Relaxed structures from a DFT study of Cl on O's site in amorphous In-Zn oxide (In:Zn = 5:1)

They can include metastable forms and reference structures, such as a clean host or a free molecule. Learned potentials proposed many of the starting structures, and made any amorphous part.

A periodic cell (ClIn60O101Zn12, charge +1), relaxed in r2SCAN:
174
Lattice="13.2377 0 0 0 13.2377 0 0 0 13.2377" pbc="T T T"
In 3.176 12.916 0.063
O 12.015 4.237 0.166
O 0.364 9.593 0.179
O 9.365 1.062 0.302
O 11.296 7.286 0.321
In 5.687 8.333 0.28
In 2.607 4.77 0.356
O 4.97 11.938 0.403
O 12.315 0.786 0.537
O 6.682 1.807 0.749
In 12.98 6.087 0.665
In 7.529 13.177 0.802
O 3.667 9.184 0.853
O 3.531 1.452 0.964
In 13.092 2.631 1.03
In 8.956 7.129 1.048
In 11.606 9.36 1.086
O 9.108 11.652 1.124
Zn 0.675 11.43 1.245
O 4.366 3.946 1.279
O 7.611 4.386 1.31
In 10.706 13.088 1.396
O 1.774 6.374 1.497
O 1.597 3.545 1.824
In 5.755 5.433 1.753
O 12.069 11.409 1.844
O 6.251 9.536 1.861
O 9.484 8.977 2.032
O 2.487 11.77 2.074
In 4.643 10.978 2.238
O 7.181 6.986 2.288
In 2.86 8.002 2.406
O 6.731 12.036 2.483
In 7.228 2.814 2.627
In 3.509 2.498 2.715
In 8.124 10.489 2.679
O 12.035 2.807 2.812
O 12.691 5.793 2.793
O 9.801 6.272 2.811
O 4.405 6.679 3
O 8.091 0.961 3.128
O 12.046 9.055 3.095
In 10.94 4.565 3.177
O 11.06 0.195 3.422
In 1.27 4.745 3.49
In 5.889 8.243 3.523
O 5.423 1.921 3.571
O 9.065 3.566 3.714
O 6.318 4.55 3.704
O 4.154 9.422 3.749
O 1.563 8.808 3.773
O 2.123 1.382 3.932
In 8.035 5.749 3.915
In 10.201 8.45 3.932
In 11.801 11.417 3.973
In 2.449 12.542 4.037
In 6.39 0.11 4.091
In 12.962 1.452 4.124
In 13.182 7.564 4.054
O 4.597 12.173 4.117
O 3.264 4.062 4.24
In 9.697 1.577 4.273
O 9.736 10.648 4.261
O 0.24 12.731 4.527
O 7.065 9.734 4.625
O 1.246 6.203 4.888
O 0.548 3.314 4.998
In 4.624 5.629 4.956
O 6.346 6.937 5.104
O 10.954 4.907 5.241
O 9.003 7.253 5.181
Zn 5.454 2.712 5.36
Zn 5.534 10.914 5.352
O 11.422 2.04 5.511
O 11.675 7.988 5.459
In 2.77 9.301 5.46
O 2.207 11.311 5.684
In 2.387 2.704 5.8
O 9.415 0.232 5.914
O 7.261 2.094 5.919
O 6.95 12.313 5.95
O 12.023 11.035 6.078
In 9.007 11.397 6.125
O 3.561 7.165 6.197
In 7.517 8.336 6.206
In 12.299 3.84 6.344
O 4.12 1.725 6.358
O 5.572 4.374 6.434
In 10.538 6.46 6.472
O 4.624 9.91 6.682
In 0.549 12.205 6.686
In 1.682 6.204 6.906
O 1.096 8.464 6.874
In 7.803 3.741 7.017
O 1.362 1.075 7.116
In 12.329 9.272 7.089
O 8.976 9.554 7.094
O 2.61 4.324 7.206
In 7.679 0.617 7.343
In 10.695 1.191 7.272
O 12.803 5.609 7.287
O 8.847 5.468 7.423
Zn 4.792 8.022 7.402
Zn 3.27 0.762 7.76
O 11.152 7.678 8.049
O 6.618 7.761 7.986
O 12.207 0.028 8.096
O 9.106 2.321 8.109
O 11.832 2.865 8.163
In 4.482 3.959 8.216
O 9.091 12.331 8.226
O 1.007 10.884 8.294
Zn 4.544 10.823 8.43
In 0.228 1.739 8.816
O 6.737 4.075 8.84
In 1.8 8.897 8.827
O 3.504 12.45 8.836
In 7.496 6.086 8.92
O 3.868 8.892 8.992
In 9.725 8.998 8.966
O 1.344 6.757 9.06
O 11.485 10.101 9.076
O 3.911 2.162 9.181
In 12.463 6.389 9.173
O 6.847 0.859 9.324
In 11.12 12.118 9.47
Zn 10.423 3.195 9.618
O 4.125 5.524 9.632
O 5.861 11.593 9.715
Zn 4.931 0.374 9.822
O 1.094 3.5 9.88
O 9.05 7.253 9.998
In 7.875 12.195 10.005
Zn 7.244 2.634 10.086
In 1.754 11.8 10.055
O 1.331 0.635 10.211
Zn 4.678 7.676 10.23
O 11.385 4.93 10.342
In 2.196 5.297 10.364
O 8.516 10.061 10.373
O 6.33 6.656 10.552
O 1.261 9.656 10.68
O 11.758 1.86 10.828
O 12.065 7.692 10.76
O 12.738 11.891 10.809
In 2.619 2.205 10.919
O 9.019 2.859 11.029
In 7.508 8.299 11.046
O 9.757 12.657 10.951
In 12.484 9.747 11.201
Zn 5.274 5.184 11.44
In 12.815 3.712 11.473
O 3.278 11.236 11.516
O 4.191 0.887 11.631
In 10.552 6.548 11.581
O 5.586 9.109 11.564
Zn 10.018 1.22 11.745
O 6.328 3.526 11.688
In 5.369 11.189 11.729
O 3.49 3.977 11.848
Cl 2.95 7.374 11.813
In 13.161 0.407 11.926
O 0.95 5.303 12.163
O 7.327 12.005 12.154
O 0.962 2.29 12.424
O 10.879 9.97 12.47
In 8.982 10.676 12.476
O 8.955 5.816 12.605
In 2.261 9.74 12.582
In 8.196 3.815 12.709
O 1.28 12.312 12.854
In 4.983 2.421 12.993
O 8.021 8.677 12.991
O 5.351 6.332 13.16

A periodic cell (ClIn60O101Zn12, charge +1), relaxed in HSE06:
174
Lattice="13.2377 0 0 0 13.2377 0 0 0 13.2377" pbc="T T T"
In 3.173 12.934 0.093
O 12.043 4.213 0.157
O 0.368 9.636 0.168
O 9.391 1 0.312
O 11.329 7.274 0.28
In 5.645 8.324 0.287
In 2.591 4.74 0.364
O 4.912 11.887 0.401
O 12.333 0.755 0.545
In 12.976 6.054 0.678
O 6.651 1.754 0.783
O 3.632 9.149 0.849
In 7.566 13.168 0.802
O 3.554 1.451 0.994
In 13.098 2.61 1.024
In 8.957 7.142 1.058
In 11.636 9.345 1.07
O 9.12 11.627 1.142
Zn 0.67 11.439 1.242
O 4.364 3.949 1.287
O 7.587 4.359 1.276
In 10.727 13.051 1.4
O 1.766 6.36 1.47
In 5.755 5.427 1.739
O 1.596 3.528 1.83
O 6.227 9.522 1.85
O 12.079 11.382 1.929
O 9.461 8.972 2.059
O 2.478 11.779 2.088
In 4.619 10.956 2.237
O 7.172 6.983 2.265
In 2.852 7.963 2.399
O 6.734 12.021 2.457
In 7.236 2.806 2.611
In 3.537 2.505 2.732
In 8.111 10.479 2.679
O 12.085 2.822 2.814
O 12.697 5.736 2.787
O 9.782 6.208 2.763
O 4.41 6.673 2.991
O 12.048 8.887 3.009
O 8.072 0.958 3.147
In 10.933 4.539 3.189
O 11.037 0.228 3.418
In 1.249 4.694 3.505
In 5.88 8.237 3.507
O 5.439 1.929 3.603
O 9.077 3.536 3.696
O 6.341 4.55 3.681
O 4.15 9.411 3.739
O 1.573 8.722 3.788
In 8.032 5.759 3.877
In 10.224 8.497 3.936
In 6.369 0.093 4.048
O 2.181 1.393 3.962
In 13.175 7.502 4.045
In 11.775 11.522 4.029
In 2.447 12.564 4.028
O 4.591 12.164 4.092
In 12.933 1.486 4.155
O 3.26 4.073 4.239
In 9.658 1.566 4.299
O 9.751 10.664 4.286
O 7.064 9.729 4.612
O 0.233 12.798 4.556
In 4.636 5.627 4.95
O 1.185 6.136 4.913
O 0.55 3.285 5.035
O 6.354 6.936 5.066
O 9.017 7.262 5.13
O 10.974 4.929 5.24
Zn 5.526 10.911 5.341
Zn 5.498 2.713 5.39
O 11.681 8 5.444
In 2.76 9.301 5.438
O 11.384 2.086 5.506
O 2.182 11.3 5.63
In 2.407 2.711 5.799
O 9.44 0.217 5.938
O 6.94 12.337 5.917
O 7.302 2.115 5.978
O 12.1 11.027 6.066
In 8.939 11.392 6.13
O 3.545 7.162 6.175
In 7.529 8.314 6.17
O 4.138 1.798 6.423
In 12.307 3.87 6.353
O 5.565 4.395 6.441
In 10.524 6.48 6.45
O 4.593 9.931 6.672
In 0.586 12.202 6.696
In 1.68 6.207 6.908
O 1.09 8.478 6.899
O 1.373 1.057 7.135
In 7.839 3.742 7.066
In 12.323 9.261 7.064
O 8.959 9.541 7.08
O 2.591 4.327 7.205
In 10.712 1.223 7.264
O 12.801 5.624 7.302
In 7.692 0.609 7.36
O 8.826 5.502 7.392
Zn 4.768 8.043 7.381
Zn 3.268 0.793 7.791
O 6.6 7.757 7.922
O 11.139 7.692 8.022
O 12.186 0.043 8.098
O 9.147 2.327 8.14
O 11.873 2.87 8.154
In 4.46 3.939 8.193
O 9 12.287 8.205
O 1.066 10.918 8.309
Zn 4.539 10.836 8.436
In 0.244 1.735 8.815
O 6.762 4.1 8.848
In 1.794 8.907 8.836
O 3.531 12.472 8.85
In 7.469 6.119 8.886
O 3.856 8.901 8.982
In 9.718 9.008 8.954
O 11.466 10.126 9.045
O 1.338 6.758 9.065
O 3.915 2.171 9.211
In 12.456 6.422 9.164
O 6.855 0.861 9.33
In 11.122 12.131 9.462
Zn 10.459 3.189 9.642
O 4.111 5.457 9.638
O 5.867 11.588 9.746
Zn 4.942 0.386 9.842
O 1.108 3.485 9.892
O 9.035 7.258 9.969
In 7.872 12.173 10.019
Zn 7.251 2.641 10.09
In 1.779 11.812 10.066
O 1.331 0.636 10.216
Zn 4.693 7.769 10.272
O 11.415 4.958 10.352
In 2.19 5.289 10.356
O 8.532 10.04 10.4
O 6.312 6.689 10.52
O 12.013 7.746 10.712
O 1.233 9.649 10.677
O 11.76 1.889 10.844
O 12.726 11.905 10.808
In 2.623 2.204 10.934
O 9.745 12.713 10.881
O 9.02 2.892 11.054
In 7.534 8.269 11.076
In 12.468 9.777 11.191
Zn 5.245 5.181 11.401
In 12.837 3.715 11.473
O 3.275 11.192 11.492
In 10.567 6.563 11.568
O 5.62 9.12 11.593
O 4.184 0.89 11.657
O 6.318 3.532 11.694
In 5.364 11.189 11.741
Zn 10.004 1.236 11.751
Cl 2.956 7.37 11.794
In 13.168 0.409 11.925
O 3.482 3.951 11.88
O 0.96 5.3 12.153
O 7.337 11.978 12.178
O 0.96 2.279 12.427
O 10.896 10.02 12.496
In 8.966 10.631 12.513
O 8.953 5.877 12.586
In 2.252 9.73 12.567
In 8.175 3.918 12.657
O 1.299 12.332 12.85
In 4.99 2.421 13.011
O 8.047 8.674 13
O 5.372 6.334 13.149

A periodic cell (In60O102Zn12), relaxed in r2SCAN:
174
Lattice="13.2377 0 0 0 13.2377 0 0 0 13.2377" pbc="T T T"
O 0.444 9.497 0.1
In 3.177 12.861 0.054
O 12.041 4.269 0.151
O 9.356 1.023 0.294
O 11.299 7.285 0.327
In 5.672 8.26 0.3
In 2.736 4.915 0.392
O 5.016 11.962 0.405
O 12.238 0.885 0.454
O 6.693 1.79 0.748
In 13.001 6.105 0.689
O 3.689 9.065 0.825
In 7.53 13.148 0.792
O 3.556 1.39 0.99
In 13.142 2.666 1.006
In 8.985 7.107 1.042
In 11.664 9.343 1.067
Zn 0.781 11.283 1.081
O 9.127 11.624 1.133
O 4.405 3.906 1.321
O 7.616 4.368 1.319
In 10.746 13.048 1.348
O 1.795 6.428 1.54
O 1.646 3.6 1.795
In 5.771 5.403 1.786
O 12.157 11.391 1.783
O 6.265 9.508 1.854
O 9.497 8.958 2.026
O 2.53 11.709 2.048
In 4.672 10.965 2.221
O 7.189 6.965 2.27
In 2.891 8.018 2.455
O 6.748 12.012 2.488
In 7.237 2.788 2.635
In 3.515 2.48 2.708
In 8.142 10.472 2.692
O 12.086 2.808 2.792
O 12.71 5.798 2.813
O 9.817 6.25 2.809
O 4.42 6.653 3.042
O 8.098 0.936 3.141
O 12.073 9.058 3.093
In 10.965 4.545 3.171
O 11.095 0.166 3.378
In 1.308 4.747 3.49
In 5.911 8.222 3.531
O 5.434 1.906 3.586
O 9.104 3.526 3.681
O 6.358 4.528 3.731
O 4.177 9.407 3.75
O 1.577 8.838 3.8
O 2.111 1.357 3.9
In 8.06 5.73 3.917
In 10.223 8.439 3.921
In 11.855 11.39 3.93
In 2.454 12.511 4.005
In 6.394 0.091 4.095
In 12.995 1.436 4.095
In 13.216 7.568 4.072
O 4.608 12.147 4.11
In 9.732 1.539 4.245
O 3.291 4.035 4.243
O 9.768 10.636 4.252
O 0.259 12.713 4.524
O 7.083 9.713 4.627
O 1.299 6.211 4.885
O 0.573 3.311 4.975
In 4.636 5.611 4.991
O 6.37 6.916 5.112
O 10.943 4.886 5.24
O 9.019 7.244 5.168
Zn 5.446 2.665 5.395
O 11.682 7.967 5.449
Zn 5.555 10.904 5.364
O 11.454 2.028 5.479
In 2.796 9.312 5.482
O 2.232 11.326 5.691
In 2.401 2.665 5.786
O 9.448 0.223 5.912
O 7.261 2.076 5.949
O 6.978 12.294 5.941
O 12.04 11.03 6.061
In 9.046 11.384 6.125
O 3.588 7.16 6.246
In 7.536 8.316 6.213
O 4.105 1.621 6.32
In 12.329 3.84 6.315
O 5.561 4.337 6.457
In 10.535 6.441 6.473
O 4.636 9.907 6.694
In 0.566 12.211 6.702
O 1.095 8.496 6.836
In 1.704 6.189 6.918
In 7.798 3.728 7.041
O 1.364 1.091 7.118
O 2.623 4.302 7.148
In 12.317 9.265 7.073
O 9.015 9.53 7.083
In 10.727 1.208 7.254
O 12.812 5.617 7.259
In 7.707 0.593 7.355
O 8.82 5.476 7.419
Zn 4.805 8.021 7.479
Zn 3.259 0.733 7.783
O 11.155 7.665 8.041
O 6.651 7.772 8.004
O 12.222 0.044 8.095
O 9.13 2.309 8.112
O 11.854 2.885 8.134
In 4.441 3.972 8.239
O 9.073 12.295 8.216
O 1.054 10.941 8.327
Zn 4.538 10.818 8.46
In 0.258 1.798 8.829
In 1.824 8.935 8.774
O 6.743 4.067 8.862
In 7.469 6.075 8.948
O 3.516 12.446 8.901
O 1.337 6.802 9.021
O 3.887 8.917 9.02
In 9.738 8.979 8.973
O 11.492 10.1 9.057
O 3.916 2.156 9.17
In 12.481 6.385 9.159
O 6.854 0.843 9.336
In 11.143 12.12 9.459
Zn 10.455 3.179 9.631
O 4.122 5.503 9.632
O 5.876 11.565 9.743
Zn 4.933 0.386 9.841
O 1.132 3.608 9.892
O 9.037 7.239 10.004
In 7.888 12.18 10.027
Zn 7.245 2.619 10.1
O 1.351 0.667 10.203
In 1.763 11.787 10.171
O 11.399 4.935 10.329
Zn 4.543 7.693 10.418
O 8.537 10.045 10.383
In 2.258 5.626 10.55
O 6.297 6.658 10.584
O 1.23 9.595 10.627
O 12.04 7.687 10.748
O 11.774 1.912 10.792
O 12.747 11.893 10.816
In 2.62 2.297 10.905
O 9.775 12.695 10.912
O 9.027 2.851 11.033
In 7.472 8.309 11.012
In 12.495 9.742 11.2
Zn 5.251 5.163 11.429
In 12.878 3.78 11.46
O 3.012 7.368 11.545
O 4.161 0.891 11.627
In 10.546 6.528 11.574
O 5.58 9.096 11.616
O 3.233 11.068 11.612
O 6.328 3.506 11.698
In 5.335 11.168 11.74
Zn 10.043 1.227 11.751
In 13.154 0.469 11.888
O 3.525 4 11.905
O 0.988 5.394 12.246
O 7.343 11.951 12.164
O 0.972 2.336 12.405
In 2.373 9.181 12.378
O 10.899 9.988 12.478
In 8.966 10.6 12.515
O 8.978 5.771 12.62
In 8.193 3.776 12.721
O 1.259 12.43 12.827
In 4.97 2.397 13.007
O 8.03 8.616 12.971
O 5.173 6.275 13.212

A periodic cell (In60O102Zn12), relaxed in HSE06:
174
Lattice="13.2377 0 0 0 13.2377 0 0 0 13.2377" pbc="T T T"
O 12.063 4.243 0.139
O 0.45 9.527 0.087
In 3.182 12.896 0.074
O 9.391 0.961 0.301
O 11.335 7.28 0.3
In 5.623 8.261 0.3
In 2.669 4.809 0.41
O 4.957 11.911 0.394
O 12.276 0.831 0.473
In 12.99 6.068 0.705
O 6.67 1.74 0.782
O 3.646 9.028 0.819
In 7.571 13.141 0.791
O 3.583 1.4 1.019
In 13.12 2.638 1.004
In 8.982 7.122 1.059
In 11.703 9.33 1.057
Zn 0.784 11.302 1.08
O 9.14 11.598 1.149
O 4.393 3.912 1.332
O 7.594 4.339 1.29
In 10.768 13.011 1.354
O 1.786 6.37 1.537
O 1.621 3.55 1.823
In 5.77 5.397 1.772
O 6.236 9.496 1.839
O 12.171 11.367 1.851
O 9.468 8.948 2.067
O 2.52 11.727 2.059
In 4.644 10.946 2.216
O 7.179 6.963 2.258
In 2.881 7.965 2.439
O 6.748 11.998 2.456
In 7.253 2.779 2.626
In 3.545 2.478 2.737
In 8.126 10.463 2.686
O 12.107 2.807 2.799
O 12.703 5.746 2.81
O 9.794 6.183 2.768
O 4.426 6.644 3.032
O 12.071 8.94 3.036
O 8.084 0.928 3.158
In 10.95 4.516 3.193
O 11.076 0.178 3.376
In 1.29 4.71 3.504
In 5.897 8.22 3.512
O 5.454 1.915 3.617
O 9.116 3.482 3.672
O 6.379 4.528 3.711
O 4.164 9.393 3.731
O 1.583 8.745 3.801
O 2.149 1.366 3.924
In 8.05 5.75 3.884
In 10.236 8.495 3.941
In 6.375 0.076 4.048
In 11.841 11.466 3.971
In 2.45 12.531 3.997
In 12.983 1.466 4.125
In 13.197 7.513 4.059
O 4.601 12.14 4.079
O 3.282 4.046 4.244
In 9.711 1.518 4.262
O 9.777 10.656 4.277
O 0.253 12.77 4.545
O 7.077 9.71 4.611
O 1.225 6.151 4.914
O 0.572 3.289 5.01
In 4.646 5.608 4.983
O 6.373 6.919 5.075
O 9.032 7.252 5.128
O 10.957 4.898 5.248
Zn 5.541 10.906 5.35
Zn 5.481 2.665 5.43
O 11.684 7.974 5.44
O 11.429 2.056 5.479
In 2.779 9.307 5.453
O 2.204 11.308 5.634
In 2.413 2.674 5.792
O 9.462 0.215 5.936
O 6.961 12.319 5.906
O 7.287 2.1 6.014
O 12.121 11.014 6.042
In 8.972 11.387 6.125
O 3.568 7.152 6.217
In 7.545 8.302 6.176
O 4.109 1.661 6.348
In 12.333 3.86 6.33
O 5.541 4.357 6.468
In 10.526 6.455 6.456
O 4.602 9.929 6.676
In 0.599 12.206 6.706
In 1.695 6.19 6.922
O 1.091 8.509 6.86
O 1.371 1.078 7.134
In 7.838 3.728 7.091
In 12.315 9.254 7.052
O 8.995 9.526 7.068
In 10.738 1.231 7.25
O 2.602 4.306 7.155
O 12.803 5.625 7.28
In 7.709 0.59 7.371
O 8.812 5.501 7.395
Zn 4.783 8.045 7.44
Zn 3.261 0.763 7.806
O 6.63 7.76 7.932
O 11.144 7.681 8.018
O 12.203 0.053 8.094
O 9.168 2.317 8.142
O 11.888 2.882 8.132
In 4.417 3.979 8.231
O 8.978 12.26 8.194
O 1.114 10.974 8.335
Zn 4.532 10.829 8.466
In 0.275 1.793 8.829
In 1.822 8.947 8.781
O 6.77 4.098 8.871
In 7.455 6.113 8.913
O 3.546 12.473 8.91
O 1.329 6.805 9.028
O 3.88 8.922 8.998
In 9.73 8.994 8.957
O 11.475 10.125 9.024
O 3.922 2.179 9.186
In 12.471 6.416 9.154
O 6.86 0.851 9.345
In 11.157 12.131 9.458
Zn 10.484 3.179 9.651
O 4.108 5.464 9.657
O 5.882 11.562 9.767
Zn 4.942 0.404 9.86
O 1.136 3.58 9.901
O 9.03 7.25 9.977
In 7.884 12.161 10.037
Zn 7.253 2.631 10.105
O 1.355 0.669 10.21
In 1.785 11.8 10.174
O 11.427 4.965 10.344
Zn 4.562 7.75 10.421
O 8.553 10.029 10.404
O 6.292 6.693 10.543
In 2.264 5.665 10.567
O 1.199 9.593 10.616
O 11.995 7.737 10.71
O 11.781 1.928 10.819
O 12.744 11.905 10.819
O 9.766 12.742 10.842
In 2.626 2.307 10.908
O 9.03 2.882 11.058
In 7.504 8.283 11.05
In 12.483 9.767 11.198
Zn 5.242 5.175 11.418
In 12.899 3.777 11.456
O 3.022 7.405 11.524
O 4.159 0.912 11.649
In 10.561 6.55 11.567
O 5.621 9.102 11.636
O 3.239 11.027 11.561
O 6.325 3.516 11.707
In 5.333 11.16 11.743
Zn 10.03 1.239 11.753
In 13.173 0.471 11.891
O 3.52 3.981 11.937
O 0.991 5.392 12.239
O 7.357 11.934 12.183
O 0.976 2.335 12.419
In 2.355 9.197 12.36
O 10.921 10.035 12.509
In 8.966 10.574 12.54
O 8.983 5.831 12.609
In 8.181 3.879 12.674
O 1.294 12.431 12.809
In 4.987 2.402 13.027
O 8.08 8.624 12.979
O 5.262 6.281 13.191

A periodic cell (ClIn60O101Zn12, charge -1), relaxed in r2SCAN:
174
Lattice="13.2377 0 0 0 13.2377 0 0 0 13.2377" pbc="T T T"
In 3.171 12.934 0.035
O 12.018 4.257 0.161
O 9.386 1.083 0.31
In 2.679 4.831 0.3
In 5.322 8.293 0.319
O 11.319 7.302 0.39
O 4.986 12.005 0.433
O 12.287 0.82 0.491
O 6.707 1.798 0.712
In 13.004 6.098 0.685
O 0.675 9.43 0.792
In 7.567 13.161 0.766
O 3.567 9.312 0.9
O 3.532 1.448 0.95
In 13.119 2.65 1.008
In 9.043 7.148 1.07
In 11.777 9.37 1.061
O 9.177 11.642 1.086
O 4.391 3.943 1.319
O 7.589 4.345 1.338
In 10.745 13.072 1.391
O 1.802 6.367 1.535
Zn 0.84 11.348 1.585
In 5.765 5.441 1.731
O 1.616 3.593 1.773
O 6.219 9.499 1.76
O 12.146 11.436 1.893
O 9.514 8.977 2.081
O 7.207 6.963 2.244
In 4.669 11.019 2.256
O 2.598 11.901 2.26
In 2.732 8.087 2.419
O 6.797 12.023 2.465
In 7.179 2.795 2.648
In 8.144 10.454 2.612
In 3.491 2.528 2.673
O 11.986 2.804 2.757
O 9.83 6.237 2.818
O 12.726 5.848 2.856
O 4.379 6.727 2.949
O 8.133 0.986 3.118
In 10.994 4.58 3.233
O 12.049 9.087 3.153
O 11.071 0.221 3.415
In 1.356 4.843 3.417
O 5.404 1.848 3.537
In 5.885 8.212 3.458
O 6.317 4.55 3.691
O 4.171 9.431 3.73
O 1.975 1.472 3.807
O 9.054 3.6 3.783
O 1.509 9.031 3.779
In 8.054 5.734 3.875
In 10.232 8.51 3.974
In 11.817 11.432 3.994
In 6.507 0.085 4.113
In 12.947 1.494 4.093
In 13.232 7.649 4.139
O 3.28 4.025 4.242
O 4.729 12.145 4.171
In 2.664 12.792 4.202
In 9.739 1.618 4.253
O 9.752 10.694 4.251
O 7.077 9.683 4.525
O 0.2 12.772 4.591
O 1.535 6.379 4.736
O 0.535 3.445 4.912
In 4.739 5.492 4.925
O 6.369 6.907 5.051
O 8.984 7.296 5.116
O 11.03 4.957 5.292
Zn 5.272 2.383 5.429
In 2.819 9.619 5.357
Zn 5.688 10.89 5.38
O 11.459 2.165 5.482
O 11.691 7.971 5.549
In 2.299 2.687 5.76
O 2.285 11.559 5.791
O 9.474 0.288 5.932
O 7.136 1.921 5.92
O 3.817 1.255 5.979
O 7.072 12.246 5.952
O 11.942 11.025 6.13
In 9.154 11.436 6.148
In 7.482 8.344 6.154
In 12.435 3.972 6.395
O 5.483 4.053 6.396
In 10.357 6.434 6.463
O 3.994 6.46 6.667
O 1.877 8.387 6.736
O 4.707 9.895 6.672
In 0.458 12.304 6.682
In 1.886 6.215 6.775
In 7.596 3.674 6.973
O 8.99 9.553 7.011
O 1.252 1.155 7.146
In 10.688 1.387 7.235
O 2.463 4.181 7.221
In 12.035 9.26 7.22
O 8.599 5.45 7.261
O 13.071 5.74 7.287
In 7.715 0.574 7.387
Zn 4.752 8.022 7.422
Zn 3.169 0.747 7.721
O 6.672 7.858 7.991
O 12.113 0.125 8.069
O 9.016 2.371 8.075
O 10.804 7.528 8.107
O 11.811 2.994 8.161
In 4.357 4.121 8.215
O 1.021 11.085 8.272
O 9.051 12.328 8.263
Zn 4.622 10.83 8.433
O 13.2 8.465 8.696
In 1.85 9.169 8.675
O 6.617 4.119 8.846
O 3.563 12.466 8.81
In 0.147 1.757 8.896
In 7.408 6.104 8.9
O 3.906 2.169 9.034
In 9.443 8.933 8.956
O 3.897 8.958 9.022
O 11.126 10.194 9.054
In 12.48 6.536 9.162
O 6.845 0.859 9.352
In 11.041 12.237 9.453
Zn 10.421 3.266 9.663
O 3.899 5.519 9.732
Zn 4.923 0.404 9.796
O 5.864 11.578 9.761
O 1.076 3.453 9.895
In 1.825 11.873 10.045
Zn 7.217 2.667 10.072
In 1.81 5.552 10.082
O 8.9 7.168 10.06
In 7.85 12.178 10.061
O 1.366 0.655 10.242
Zn 4.569 7.708 10.297
O 11.364 4.928 10.352
O 8.404 10.02 10.417
O 6.191 6.66 10.544
O 1.258 9.823 10.712
O 12.716 11.949 10.696
O 11.765 1.856 10.773
In 12.403 9.707 10.758
In 2.644 2.287 10.853
O 11.914 7.667 10.864
O 9.011 2.833 11.023
O 9.726 12.651 11.004
In 7.449 8.211 11.211
Zn 5.157 5.128 11.384
In 12.835 3.732 11.477
O 4.181 0.912 11.586
In 10.474 6.473 11.602
O 3.31 11.327 11.559
O 6.353 3.546 11.68
O 5.574 9.102 11.664
Zn 10.059 1.233 11.758
Cl 2.807 7.513 11.815
In 5.397 11.19 11.79
O 3.605 3.844 11.936
In 13.209 0.327 11.96
O 1 5.288 12.212
O 7.367 11.948 12.195
O 0.951 2.247 12.418
O 11.167 10.128 12.441
In 9.17 10.654 12.423
In 2.108 9.922 12.631
O 8.932 5.744 12.68
In 8.188 3.728 12.75
O 8.389 8.676 12.934
In 4.982 2.42 12.978
O 1.264 12.163 13.003
O 5.152 6.29 13.158
